Relaxed structures from a DFT study of these cases:
- tricarbonyl(trimethylenemethane)ruthenium adsorbed on a full inhibitor layer of butanal (bound by butanal → C4H7O* + H*; 3.8 per nm²) on bare C54-TiSi2(001)
- the reaction [C4H7O]* + Ru(tmm)(CO)3 → [C4H7O]Ru(tmm)(CO)2* + CO (Ru(tmm)(CO)3 = tricarbonyl(trimethylenemethane)ruthenium) at a full inhibitor layer of butanal (bound by butanal → C4H7O* + H*; 3.8 per nm²) on bare C54-TiSi2(001)
- tricarbonyl(trimethylenemethane)ruthenium adsorbed on a full inhibitor layer of butanal (bound by butanal → C4H7O* + H*; 3.8 per nm²), less one molecule per cell, on bare C54-TiSi2(001)
- the reaction [C4H7O]* + Ru(tmm)(CO)3 → [C4H7O]Ru(tmm)(CO)2* + CO (Ru(tmm)(CO)3 = tricarbonyl(trimethylenemethane)ruthenium) at a full inhibitor layer of butanal (bound by butanal → C4H7O* + H*; 3.8 per nm²), less one molecule per cell, on bare C54-TiSi2(001)

They can include metastable forms and reference structures, such as a clean host or a free molecule. Learned potentials proposed many of the starting structures, and made any amorphous part.

A slab (C31H54O9RuSi64Ti32), relaxed in r2SCAN+rVV10 with the first 48 atoms held:
191
Lattice="12.5473 0 0 -1.763 12.492 0 0 0 27.5" pbc="T T F"
Si 4.962 0.254 6
Ti 2.242 0.781 6
Si 12.07 1.307 6
Si 9.447 1.816 6
Ti 6.727 2.342 6
Si 4.008 2.869 6
Si 1.384 3.377 6
Ti 11.212 3.904 6
Si 8.493 4.43 6
Si 5.869 4.939 6
Ti 3.15 5.465 6
Si 0.43 5.992 6
Si 10.354 6.5 6
Ti 7.634 7.027 6
Si 4.915 7.553 6
Si 2.292 8.062 6
Ti -0.428 8.588 6
Si 9.4 9.115 6
Si 6.776 9.623 6
Ti 4.057 10.15 6
Si 1.338 10.676 6
Si -1.286 11.184 6
Ti 8.542 11.711 6
Si 5.822 12.238 6
Ti 0 0 8.127
Si 9.828 0.527 8.127
Si 7.204 1.035 8.127
Ti 4.485 1.562 8.127
Si 1.765 2.088 8.127
Si 11.689 2.596 8.127
Ti 8.97 3.123 8.127
Si 6.25 3.65 8.127
Si 3.627 4.158 8.127
Ti 0.907 4.684 8.127
Si 10.735 5.211 8.127
Si 8.112 5.719 8.127
Ti 5.392 6.246 8.127
Si 2.673 6.773 8.127
Si 0.049 7.281 8.127
Ti 9.877 7.808 8.127
Si 7.158 8.334 8.127
Si 4.534 8.842 8.127
Ti 1.815 9.369 8.127
Si -0.905 9.896 8.127
Si 9.019 10.404 8.127
Ti 6.299 10.931 8.127
Si 3.58 11.457 8.127
Si 0.956 11.965 8.127
Ti 2.689 3.139 10.25
Si -0.024 3.684 10.221
Ti 7.169 4.684 10.215
Si 4.458 5.211 10.247
Ti 6.239 0.016 10.34
Si 3.571 0.582 10.323
Si 0.909 1.037 10.285
Ti 10.786 1.576 10.291
Si 8.073 2.136 10.296
Si 5.377 2.626 10.312
Si 9.863 4.162 10.254
Si 1.865 5.717 10.291
Ti 11.658 6.27 10.311
Si 8.942 6.742 10.274
Si 6.31 7.243 10.26
Ti 3.605 7.763 10.258
Si 0.913 8.348 10.274
Si 10.786 8.809 10.258
Si 5.402 9.908 10.291
Si 2.72 10.358 10.306
Ti 0.004 10.965 10.282
Si 9.862 11.508 10.276
Si 7.173 11.981 10.334
Ti 8.083 9.324 10.351
Si 10.569 3.104 12.33
Si 2.241 4.424 12.344
Si 6.804 5.965 12.302
Si 3.368 9.095 12.317
Si 0.279 9.584 12.322
Si 11.222 0.185 12.407
Si 5.859 1.447 12.405
Si 2.953 1.819 12.444
Ti 0.485 2.514 12.367
Si 7.421 3.374 12.377
Si -0.218 5.018 12.398
Si 3.982 6.478 12.442
Si 11.348 7.736 12.416
Ti 5.899 8.567 12.414
Ti 10.272 10.171 12.374
Si 7.72 10.804 12.395
Si 4.763 11.076 12.426
Ti 2.251 11.677 12.443
Si -0.273 12.418 12.405
Ti 8.564 0.9 12.531
Ti 9.4 5.418 12.484
Ti 1.431 7.153 12.476
Si 8.434 7.916 12.478
Ti 4.887 3.979 12.578
O 9.607 2.362 13.547
H 6.03 5.23 13.49
H 4.956 7.329 13.47
H 0.243 6.005 13.619
H 2.884 6.827 13.58
H 7.394 8.336 13.637
O 1.247 10.16 13.603
H 3.675 11.414 13.588
C 4.404 1.875 13.728
C 8.766 3.582 13.696
C 9.987 7.356 13.727
C 2.069 8.896 13.74
C 6.245 11.106 13.693
C -1.592 12.117 13.77
O 10.116 5.999 14.104
O 10.747 10.75 14.067
O 6.472 12.444 14.118
C 0.13 3.208 14.289
O 4.62 3.187 14.323
H 2.074 12.375 14.503
H 5.844 9.165 14.635
H 9.443 9.173 14.784
C 4.215 0.867 14.855
C 5.965 10.234 14.914
H 0.781 1.275 15.05
H 2.303 5.522 14.955
H 7.829 5.785 15.048
C 9.735 8.147 15.007
H 6.205 0.117 15.105
C 0.259 0.322 15.13
C 2.643 8.922 15.141
H 10.844 1.187 15.249
C 8.681 3.802 15.185
H 4.751 6.223 15.199
H 3.426 8.162 15.223
O -0.165 3.645 15.316
H -0.778 8.628 15.346
H 3.138 9.895 15.279
H 4.988 10.515 15.321
H 3.384 1.233 15.468
H 9.711 3.969 15.524
H 8.886 7.678 15.518
H 8.368 2.848 15.637
H 7.995 10.165 15.614
C 5.463 0.652 15.696
H 6.755 4.584 15.732
C 7.795 4.918 15.715
H 9.175 12.003 15.743
H -0.859 12.16 15.732
C 11.453 0.473 15.812
H 5.908 1.627 15.9
C 10.954 8.17 15.909
C 2.324 5.293 16.014
C 6.997 10.33 16.026
H 11.26 7.144 16.137
C 4.657 5.972 16.25
H 1.135 7.787 16.161
H 0.882 9.527 16.209
C 1.645 8.746 16.282
H 6.987 11.354 16.409
H 1.37 5.071 16.471
Ru 3.967 3.859 16.581
C 3.366 5.812 16.827
H 6.778 8.308 16.766
H 2.844 11.488 16.779
H 5.475 6.282 16.888
H 10.41 9.988 16.948
C 3.407 12.4 16.986
C 8.251 5.34 17.106
H 9.258 5.763 17.058
C 6.712 9.334 17.139
C 2.81 2.525 17.208
C 10.696 8.959 17.183
C 11.541 0.9 17.269
H 11.999 1.884 17.37
C 5.457 3.217 17.53
H 7.592 6.092 17.546
H 5.705 9.472 17.544
H 4.329 12.121 17.502
H 4.572 0.508 17.674
H 10.544 0.946 17.716
O 2.066 1.827 17.748
H 3.12 8.079 17.731
C 2.313 8.808 17.651
H 8.279 4.487 17.786
H 9.888 8.509 17.766
H -0.964 8.994 17.817
H 12.141 0.199 17.854
H 2.74 9.792 17.851
H 7.423 9.438 17.961
C 3.407 5.216 18.141
O 6.29 2.905 18.263
H 1.595 8.595 18.445
H 2.469 4.978 18.63
H 4.221 5.485 18.806

A slab (C30H54O8RuSi64Ti32), relaxed in r2SCAN+rVV10 with the first 48 atoms held:
189
Lattice="12.5473 0 0 -1.763 12.492 0 0 0 27.5" pbc="T T F"
Si 4.962 0.254 6
Ti 2.242 0.781 6
Si 12.07 1.307 6
Si 9.447 1.816 6
Ti 6.727 2.342 6
Si 4.008 2.869 6
Si 1.384 3.377 6
Ti 11.212 3.904 6
Si 8.493 4.43 6
Si 5.869 4.939 6
Ti 3.15 5.465 6
Si 0.43 5.992 6
Si 10.354 6.5 6
Ti 7.634 7.027 6
Si 4.915 7.553 6
Si 2.292 8.062 6
Ti -0.428 8.588 6
Si 9.4 9.115 6
Si 6.776 9.623 6
Ti 4.057 10.15 6
Si 1.338 10.676 6
Si -1.286 11.184 6
Ti 8.542 11.711 6
Si 5.822 12.238 6
Ti 0 0 8.127
Si 9.828 0.527 8.127
Si 7.204 1.035 8.127
Ti 4.485 1.562 8.127
Si 1.765 2.088 8.127
Si 11.689 2.596 8.127
Ti 8.97 3.123 8.127
Si 6.25 3.65 8.127
Si 3.627 4.158 8.127
Ti 0.907 4.684 8.127
Si 10.735 5.211 8.127
Si 8.112 5.719 8.127
Ti 5.392 6.246 8.127
Si 2.673 6.773 8.127
Si 0.049 7.281 8.127
Ti 9.877 7.808 8.127
Si 7.158 8.334 8.127
Si 4.534 8.842 8.127
Ti 1.815 9.369 8.127
Si -0.905 9.896 8.127
Si 9.019 10.404 8.127
Ti 6.299 10.931 8.127
Si 3.58 11.457 8.127
Si 0.956 11.965 8.127
Ti 2.697 3.136 10.231
Si -0.017 3.684 10.227
Ti 7.167 4.688 10.214
Si 4.457 5.209 10.245
Ti 6.242 0.013 10.342
Si 3.582 0.577 10.318
Si 0.903 1.043 10.261
Ti 10.781 1.588 10.274
Si 8.069 2.145 10.292
Si 5.382 2.628 10.306
Si 9.858 4.173 10.262
Si 1.875 5.702 10.311
Ti 11.659 6.263 10.339
Si 8.942 6.756 10.278
Si 6.305 7.242 10.256
Ti 3.601 7.759 10.26
Si 0.909 8.346 10.278
Si 10.773 8.821 10.279
Ti 8.071 9.332 10.347
Si 5.393 9.904 10.288
Si 2.719 10.357 10.307
Ti 0.008 10.957 10.278
Si 9.876 11.48 10.271
Si 7.167 11.973 10.329
Si 11.131 0.181 12.314
Ti 0.493 2.426 12.324
Si 10.578 3.12 12.337
Si 6.796 5.971 12.298
Si 3.354 9.091 12.316
Si 0.281 9.585 12.333
Si -0.274 12.442 12.347
Si 5.864 1.45 12.396
Si 2.964 1.832 12.42
Si 7.418 3.38 12.371
Si 2.207 4.355 12.362
Si 3.954 6.461 12.443
Si 11.332 7.749 12.428
Ti 5.876 8.552 12.406
Ti 10.289 10.214 12.441
Si 7.717 10.79 12.403
Si 4.765 11.07 12.432
Ti 2.242 11.677 12.444
Ti 8.556 0.903 12.515
Si -0.206 4.966 12.456
Ti 9.383 5.437 12.485
Ti 1.403 7.147 12.479
Si 8.419 7.949 12.482
Ti 4.877 3.975 12.571
H 5.999 5.238 13.476
H 4.923 7.326 13.474
O 9.607 2.381 13.551
H 2.849 6.794 13.582
H 7.363 8.337 13.639
O 1.246 10.164 13.617
H 3.671 11.402 13.584
C -1.721 12.356 13.629
C 4.411 1.863 13.714
C 8.762 3.6 13.691
H 0.197 5.991 13.66
C 9.955 7.403 13.728
C 2.063 8.897 13.741
C 6.252 11.126 13.698
O 10.043 6.049 14.122
O 10.68 11.019 14.104
O 6.473 12.471 14.113
O 4.61 3.171 14.322
H 0.12 1.907 14.447
H 2.116 12.347 14.493
H 5.896 9.199 14.672
H 9.511 9.271 14.747
C 0.093 0.845 14.8
C 4.235 0.849 14.837
H 2.157 5.261 14.828
C 5.996 10.272 14.936
H 7.726 5.787 15.025
C 9.749 8.232 14.991
H 6.252 0.171 15.076
H 4.525 6.108 15.147
C 2.653 8.907 15.134
H 10.522 0.726 15.153
C 8.656 3.84 15.176
H 3.438 8.148 15.195
H -0.747 8.639 15.342
H 3.151 9.878 15.275
H 1.03 0.711 15.355
H 3.399 1.203 15.449
H 5.02 10.545 15.351
H 9.672 4.072 15.52
H 8.872 7.826 15.511
H 8.393 2.878 15.643
H 8.042 10.275 15.611
C 5.491 0.667 15.678
C 11.444 0.726 15.741
H 6.684 4.542 15.686
C 7.711 4.918 15.689
H 5.898 1.656 15.895
C 2.132 5.061 15.892
C 10.966 8.204 15.896
C 7.043 10.413 16.032
H 11.234 7.165 16.11
C 4.405 5.894 16.202
H 1.168 7.753 16.167
H 0.91 9.491 16.241
H 9.738 12.242 16.229
H 11.405 2.82 16.292
H 1.166 4.793 16.303
C 1.677 8.713 16.29
H 7.01 11.441 16.402
Ru 3.845 3.758 16.571
C 3.101 5.671 16.735
H 2.978 11.439 16.742
C 11.403 1.839 16.778
H 6.863 8.396 16.806
H 5.175 6.283 16.857
H 10.494 10.023 16.969
C 3.478 12.385 16.959
C 8.122 5.359 17.088
H 9.098 5.852 17.055
C 2.797 2.359 17.238
C 10.734 8.979 17.184
C 6.79 9.428 17.164
H 10.496 1.776 17.383
H 12.262 1.794 17.447
H 7.405 6.06 17.523
H 4.415 12.162 17.474
C 5.356 3.233 17.556
C 2.37 8.765 17.648
H 5.789 9.56 17.582
H 4.604 0.444 17.652
H 3.197 8.055 17.696
O 2.125 1.613 17.811
H 8.2 4.507 17.765
H 9.906 8.551 17.754
H -0.928 8.964 17.822
H 2.775 9.756 17.858
H 7.512 9.552 17.973
C 3.129 5.12 18.069
O 6.199 2.967 18.297
H 2.192 4.829 18.528
H 1.674 8.518 18.452
H 3.895 5.463 18.755

A slab (C27H46O8RuSi64Ti32), relaxed in r2SCAN+rVV10 with the first 48 atoms held:
178
Lattice="12.5473 0 0 -1.763 12.492 0 0 0 27.5" pbc="T T F"
Si 4.962 0.254 6
Ti 2.242 0.781 6
Si 12.07 1.307 6
Si 9.447 1.816 6
Ti 6.727 2.342 6
Si 4.008 2.869 6
Si 1.384 3.377 6
Ti 11.212 3.904 6
Si 8.493 4.43 6
Si 5.869 4.939 6
Ti 3.15 5.465 6
Si 0.43 5.992 6
Si 10.354 6.5 6
Ti 7.634 7.027 6
Si 4.915 7.553 6
Si 2.292 8.062 6
Ti -0.428 8.588 6
Si 9.4 9.115 6
Si 6.776 9.623 6
Ti 4.057 10.15 6
Si 1.338 10.676 6
Si -1.286 11.184 6
Ti 8.542 11.711 6
Si 5.822 12.238 6
Ti 0 0 8.127
Si 9.828 0.527 8.127
Si 7.204 1.035 8.127
Ti 4.485 1.562 8.127
Si 1.765 2.088 8.127
Si 11.689 2.596 8.127
Ti 8.97 3.123 8.127
Si 6.25 3.65 8.127
Si 3.627 4.158 8.127
Ti 0.907 4.684 8.127
Si 10.735 5.211 8.127
Si 8.112 5.719 8.127
Ti 5.392 6.246 8.127
Si 2.673 6.773 8.127
Si 0.049 7.281 8.127
Ti 9.877 7.808 8.127
Si 7.158 8.334 8.127
Si 4.534 8.842 8.127
Ti 1.815 9.369 8.127
Si -0.905 9.896 8.127
Si 9.019 10.404 8.127
Ti 6.299 10.931 8.127
Si 3.58 11.457 8.127
Si 0.956 11.965 8.127
Ti 2.693 3.116 10.232
Si -0.009 3.68 10.227
Ti 7.172 4.703 10.215
Si 4.453 5.226 10.223
Si 10.782 8.83 10.229
Ti 6.255 0.003 10.345
Si 3.599 0.522 10.288
Si 0.904 1.021 10.276
Ti 10.791 1.592 10.307
Si 8.069 2.145 10.303
Si 5.387 2.607 10.303
Si 9.836 4.209 10.291
Si 1.876 5.707 10.29
Ti 11.657 6.251 10.316
Si 8.935 6.772 10.272
Si 6.328 7.221 10.289
Ti 3.618 7.759 10.284
Si 0.921 8.328 10.281
Ti 8.051 9.368 10.302
Si 5.382 9.92 10.299
Si 2.727 10.343 10.312
Ti 0.002 10.937 10.292
Si 9.865 11.478 10.289
Si 7.173 11.998 10.328
Si 3.026 1.729 12.33
Ti 0.531 2.439 12.324
Si 10.59 3.167 12.319
Si 2.231 4.418 12.321
Si 11.069 7.674 12.328
Si 3.368 9.086 12.342
Si 0.234 9.472 12.327
Si 11.167 0.151 12.389
Si 5.899 1.425 12.404
Si 7.395 3.429 12.381
Si 6.701 5.957 12.357
Si 8.486 8.017 12.419
Ti 5.885 8.569 12.419
Ti 10.251 10.112 12.428
Si 7.699 10.801 12.375
Si -0.32 12.385 12.393
Ti 8.589 0.934 12.539
Ti 4.852 3.994 12.476
Si -0.202 4.975 12.463
Ti 9.351 5.492 12.531
Si 4.11 6.496 12.513
Ti 1.433 7.109 12.465
Si 4.746 11.082 12.479
Ti 2.215 11.638 12.452
O 9.611 2.483 13.557
H 2.895 6.733 13.579
H 4.798 7.621 13.613
H 7.501 8.354 13.632
O 1.223 10.13 13.568
H 3.657 11.46 13.646
C 4.422 1.833 13.683
C 8.7 3.672 13.744
H 0.192 5.933 13.704
C 2.041 8.865 13.719
C 6.263 11.143 13.709
C -1.711 12.158 13.74
O 8.231 -0.001 14.127
O 4.633 3.168 14.143
O 10.649 10.795 14.116
H 1.29 2.132 14.338
H 12.036 2.392 14.335
H 2.084 12.424 14.632
O 9.774 6.141 14.682
H 5.839 9.231 14.658
C 4.146 0.964 14.905
C 0.34 1.953 14.888
C 6.13 10.261 14.946
C 0.119 0.463 15.042
H 6.294 4.311 15.077
C 8.327 3.647 15.212
C 2.484 8.84 15.162
H 8.272 10.175 15.208
H 3.156 7.993 15.324
H 6.196 0.512 15.358
H 3.264 1.381 15.414
H 3.074 9.75 15.364
H 8.061 2.607 15.459
H 7.405 5.6 15.473
H 5.272 10.628 15.528
H 0.931 0.027 15.64
H 11.741 0.281 15.603
C 7.181 4.545 15.665
H 9.227 3.863 15.809
C 9.884 6.447 15.793
C 7.375 10.201 15.837
C 5.316 0.909 15.875
H 0.704 3.757 16.011
H 0.733 7.894 15.974
H 0.662 9.644 15.955
H 5.557 1.937 16.153
C 0.463 2.71 16.2
C 1.325 8.799 16.154
H 7.496 12.314 16.313
H 7.356 9.255 16.387
H 1.259 2.288 16.817
H 12.079 2.657 16.769
C 7.474 11.355 16.83
H 3.012 11.538 16.828
C 5.007 0.077 17.109
C 6.858 4.343 17.141
H -0.149 5.31 17.158
O 10.845 9.902 17.163
H 6.624 3.296 17.349
C 10.586 8.795 17.273
H 5.999 4.944 17.442
H 8.377 11.265 17.438
H 6.614 11.359 17.506
Ru 10.124 6.96 17.608
C 1.814 8.849 17.595
H 4.145 0.47 17.654
H 5.855 0.051 17.796
H 7.702 4.622 17.773
H 2.42 7.972 17.843
H 2.436 9.729 17.769
H 10.368 4.124 17.893
C -0.37 6.091 17.872
H 0.401 6.83 18.033
C 8.299 7.326 18.054
H 0.983 8.901 18.303
O 7.219 7.517 18.378
C 10.185 4.936 18.586
C 11.259 5.811 18.929
H 9.394 4.778 19.307
C 10.885 6.944 19.719
H -0.921 7.708 19.916
H 10.11 6.824 20.466

A slab (C27H46O8RuSi64Ti32), relaxed in r2SCAN+rVV10 with the first 48 atoms held:
178
Lattice="12.5473 0 0 -1.763 12.492 0 0 0 27.5" pbc="T T F"
Si 4.962 0.254 6
Ti 2.242 0.781 6
Si 12.07 1.307 6
Si 9.447 1.816 6
Ti 6.727 2.342 6
Si 4.008 2.869 6
Si 1.384 3.377 6
Ti 11.212 3.904 6
Si 8.493 4.43 6
Si 5.869 4.939 6
Ti 3.15 5.465 6
Si 0.43 5.992 6
Si 10.354 6.5 6
Ti 7.634 7.027 6
Si 4.915 7.553 6
Si 2.292 8.062 6
Ti -0.428 8.588 6
Si 9.4 9.115 6
Si 6.776 9.623 6
Ti 4.057 10.15 6
Si 1.338 10.676 6
Si -1.286 11.184 6
Ti 8.542 11.711 6
Si 5.822 12.238 6
Ti 0 0 8.127
Si 9.828 0.527 8.127
Si 7.204 1.035 8.127
Ti 4.485 1.562 8.127
Si 1.765 2.088 8.127
Si 11.689 2.596 8.127
Ti 8.97 3.123 8.127
Si 6.25 3.65 8.127
Si 3.627 4.158 8.127
Ti 0.907 4.684 8.127
Si 10.735 5.211 8.127
Si 8.112 5.719 8.127
Ti 5.392 6.246 8.127
Si 2.673 6.773 8.127
Si 0.049 7.281 8.127
Ti 9.877 7.808 8.127
Si 7.158 8.334 8.127
Si 4.534 8.842 8.127
Ti 1.815 9.369 8.127
Si -0.905 9.896 8.127
Si 9.019 10.404 8.127
Ti 6.299 10.931 8.127
Si 3.58 11.457 8.127
Si 0.956 11.965 8.127
Ti 2.703 3.112 10.23
Si -0.002 3.672 10.226
Ti 7.184 4.706 10.209
Si 4.459 5.22 10.224
Si 8.938 6.785 10.241
Si 10.791 8.815 10.243
Si 3.596 0.532 10.305
Si 0.91 1.024 10.286
Ti 10.793 1.585 10.305
Si 8.066 2.142 10.296
Si 5.394 2.607 10.313
Si 9.853 4.189 10.261
Si 1.879 5.701 10.296
Ti 11.654 6.253 10.305
Si 6.314 7.232 10.274
Ti 3.611 7.761 10.284
Si 0.911 8.323 10.284
Ti 8.046 9.369 10.31
Si 5.371 9.925 10.294
Si 2.717 10.342 10.321
Ti -0.003 10.933 10.305
Si 9.862 11.479 10.295
Si 7.169 11.998 10.338
Ti 6.253 0.005 10.35
Ti 0.534 2.449 12.342
Si 10.595 3.17 12.308
Si 2.24 4.399 12.331
Si 6.696 5.974 12.327
Si 0.205 9.43 12.343
Si 11.161 0.153 12.394
Si 5.92 1.428 12.416
Si 3.045 1.762 12.363
Si 7.41 3.452 12.373
Si -0.208 4.986 12.445
Ti 9.332 5.476 12.404
Si 11.01 7.626 12.371
Si 8.461 7.983 12.433
Ti 5.887 8.58 12.403
Si 3.363 9.076 12.36
Ti 10.246 10.114 12.432
Si 7.695 10.803 12.388
Si -0.312 12.4 12.409
Ti 8.602 0.962 12.542
Ti 4.858 3.99 12.499
Si 4.123 6.491 12.491
Ti 1.452 7.1 12.469
Si 4.729 11.075 12.479
Ti 2.205 11.627 12.461
O 9.604 2.528 13.562
H 2.92 6.731 13.558
H 4.813 7.622 13.574
H 7.477 8.361 13.64
O 1.219 10.099 13.559
C 4.48 1.866 13.714
C 8.757 3.777 13.717
H 0.236 5.938 13.665
C 6.244 11.128 13.717
H 3.644 11.458 13.652
C -1.717 12.175 13.745
C 2.039 8.83 13.755
O 10.644 10.81 14.119
O 6.432 12.485 14.095
H 11.949 2.348 14.248
O 4.745 3.19 14.186
H 1.212 2.241 14.418
H 2.052 12.475 14.634
H 5.806 9.238 14.686
C 4.155 0.996 14.928
C 0.234 1.989 14.884
H 6.595 5.021 14.911
C 0.105 0.488 15.044
C 6.081 10.272 14.969
C 8.357 3.812 15.18
C 2.422 8.899 15.224
H 10.419 8.568 15.271
H 8.198 10.057 15.305
H 6.169 0.428 15.413
H 3.282 1.441 15.429
H 7.868 2.857 15.43
H 3.066 9.781 15.373
H 7.985 5.909 15.504
H 4.038 7.475 15.451
H 5.206 10.647 15.519
H 0.945 0.1 15.632
H 11.744 0.263 15.617
C 7.446 4.959 15.598
H 0.083 7.542 15.582
H 9.277 3.847 15.783
H 2.451 6.813 15.766
H 1.496 9.137 15.762
C 5.303 0.868 15.919
C 3.071 7.704 15.908
C 7.293 10.222 15.901
H 0.222 3.844 15.999
C 10.044 7.932 16.064
H 5.602 1.877 16.215
C 0.145 2.771 16.185
H 8.97 7.917 16.196
H 7.611 12.356 16.162
C -0.324 6.965 16.403
C 10.806 6.794 16.474
H 7.183 9.348 16.554
H 11.737 2.576 16.68
H 0.319 6.194 16.811
C 7.468 11.463 16.77
H 0.947 2.481 16.867
H 2.855 11.527 16.864
H 6.219 3.933 17.05
C 6.911 4.777 17.012
C 4.92 0.048 17.143
O -0.055 10.88 17.322
H 6.371 5.663 17.352
C 3.265 7.978 17.395
H 8.329 11.346 17.433
H 6.587 11.627 17.396
H 3.922 8.838 17.552
C -0.554 9.878 17.567
H 4.08 0.5 17.676
H 7.714 4.573 17.725
C 10.333 6.142 17.656
H 9.267 6.094 17.832
H 3.992 12.461 17.842
H 3.707 7.122 17.905
H 2.31 8.201 17.878
Ru 11.185 8.192 17.971
H 10.927 5.345 18.088
C 9.724 8.888 18.991
C -0.213 7.746 19.436
O 8.817 9.282 19.565
O 0.478 7.437 20.293

A slab (C27H46O8RuSi64Ti32), relaxed in r2SCAN+rVV10 with the first 48 atoms held:
178
Lattice="12.5473 0 0 -1.763 12.492 0 0 0 27.5" pbc="T T F"
Si 4.962 0.254 6
Ti 2.242 0.781 6
Si 12.07 1.307 6
Si 9.447 1.816 6
Ti 6.727 2.342 6
Si 4.008 2.869 6
Si 1.384 3.377 6
Ti 11.212 3.904 6
Si 8.493 4.43 6
Si 5.869 4.939 6
Ti 3.15 5.465 6
Si 0.43 5.992 6
Si 10.354 6.5 6
Ti 7.634 7.027 6
Si 4.915 7.553 6
Si 2.292 8.062 6
Ti -0.428 8.588 6
Si 9.4 9.115 6
Si 6.776 9.623 6
Ti 4.057 10.15 6
Si 1.338 10.676 6
Si -1.286 11.184 6
Ti 8.542 11.711 6
Si 5.822 12.238 6
Ti 0 0 8.127
Si 9.828 0.527 8.127
Si 7.204 1.035 8.127
Ti 4.485 1.562 8.127
Si 1.765 2.088 8.127
Si 11.689 2.596 8.127
Ti 8.97 3.123 8.127
Si 6.25 3.65 8.127
Si 3.627 4.158 8.127
Ti 0.907 4.684 8.127
Si 10.735 5.211 8.127
Si 8.112 5.719 8.127
Ti 5.392 6.246 8.127
Si 2.673 6.773 8.127
Si 0.049 7.281 8.127
Ti 9.877 7.808 8.127
Si 7.158 8.334 8.127
Si 4.534 8.842 8.127
Ti 1.815 9.369 8.127
Si -0.905 9.896 8.127
Si 9.019 10.404 8.127
Ti 6.299 10.931 8.127
Si 3.58 11.457 8.127
Si 0.956 11.965 8.127
Ti 2.701 3.118 10.229
Si -0.012 3.672 10.225
Ti 7.188 4.705 10.215
Si 4.458 5.216 10.225
Si 8.932 6.787 10.236
Si 10.779 8.832 10.25
Ti 6.253 0.006 10.346
Si 3.592 0.559 10.319
Si 0.908 1.033 10.261
Ti 10.784 1.594 10.296
Si 8.062 2.148 10.301
Si 5.396 2.616 10.309
Si 9.861 4.175 10.274
Si 1.882 5.693 10.309
Ti 11.651 6.256 10.321
Si 6.314 7.232 10.282
Ti 3.605 7.757 10.294
Si 0.906 8.329 10.28
Ti 8.043 9.364 10.299
Si 5.373 9.916 10.297
Si 2.716 10.346 10.32
Ti 0.003 10.934 10.291
Si 9.869 11.468 10.289
Si 7.169 11.986 10.329
Si 11.124 0.163 12.342
Ti 0.512 2.418 12.318
Si 6.682 5.972 12.335
Si 0.212 9.45 12.344
Si 5.908 1.429 12.402
Si 3.012 1.812 12.413
Si 10.587 3.154 12.37
Si 7.422 3.449 12.391
Si 2.228 4.359 12.357
Ti 9.351 5.487 12.388
Si 11.008 7.661 12.373
Si 8.456 8.003 12.428
Ti 5.861 8.571 12.424
Si 3.337 9.083 12.361
Si 7.708 10.777 12.379
Si -0.295 12.422 12.35
Ti 8.567 0.911 12.532
Ti 4.867 3.994 12.507
Si -0.197 4.964 12.46
Si 4.081 6.487 12.524
Ti 1.411 7.108 12.46
Ti 10.259 10.146 12.471
Si 4.734 11.075 12.464
Ti 2.212 11.647 12.454
O 9.588 2.438 13.587
H 2.869 6.716 13.581
H 4.769 7.601 13.616
H 7.487 8.344 13.649
O 1.197 10.162 13.563
H 3.655 11.461 13.64
C -1.737 12.308 13.648
C 4.492 1.876 13.718
C 8.845 3.727 13.654
H 0.211 5.92 13.683
C 1.98 8.881 13.724
C 6.257 11.105 13.692
O 10.646 10.968 14.121
O 6.475 12.448 14.118
O 4.792 3.194 14.196
H 0.172 1.85 14.447
H 3.824 0.001 14.644
H 5.793 9.188 14.647
H 9.572 6.117 14.706
C 0.126 0.794 14.815
C 4.213 0.997 14.937
C 6.063 10.229 14.924
H 7.831 6.12 15.013
C 8.738 4.148 15.103
H -0.527 8.336 15.07
H 10.567 0.796 15.248
C 2.359 8.808 15.189
H 6.241 0.379 15.267
H 1.077 0.642 15.346
C 8.773 5.66 15.327
H 8.142 9.849 15.339
H 2.812 7.836 15.39
H 3.133 9.565 15.398
H 3.388 1.462 15.496
H 3.21 4.162 15.505
H 5.177 10.599 15.46
H 7.847 3.723 15.585
H 9.604 3.706 15.609
C 11.51 0.723 15.797
C 5.423 0.823 15.841
C 7.249 10.188 15.877
H 1.612 3.417 16.035
H 0.309 7.08 15.988
C 0.007 8.13 16.001
H 5.768 1.816 16.136
H 0.866 10.094 16.066
C 2.4 4.138 16.225
C 1.202 9.057 16.165
H 7.457 11.21 16.205
H 9.766 12.227 16.264
H 11.592 2.806 16.379
H 4.032 6.198 16.646
H 6.781 8.258 16.748
C 9.071 6.02 16.777
H -0.705 8.267 16.818
H 3.019 11.468 16.783
C 11.595 1.817 16.85
H 9.075 7.1 16.926
C 2.087 5.3 16.99
H 10.047 5.632 17.079
C 6.968 9.287 17.07
C 3.357 12.469 17.068
H 1.609 8.962 17.178
C 3.21 6.113 17.348
H -0.037 1.731 17.439
H 8.316 5.586 17.438
H 10.749 1.778 17.539
H 6.085 9.626 17.619
H 4.333 0.422 17.679
H 4.243 12.355 17.696
H 7.807 9.269 17.768
O 6.085 3.571 17.905
H 0.317 4.407 17.872
C 1.127 5.107 18.034
H 3.057 6.957 18.009
C 4.963 3.723 18.073
Ru 3.118 4.13 18.367
H 0.922 5.925 18.714
C 2.507 2.373 18.814
O 2.123 1.322 19.058
C 3.346 4.757 20.157
O 3.45 5.17 21.219
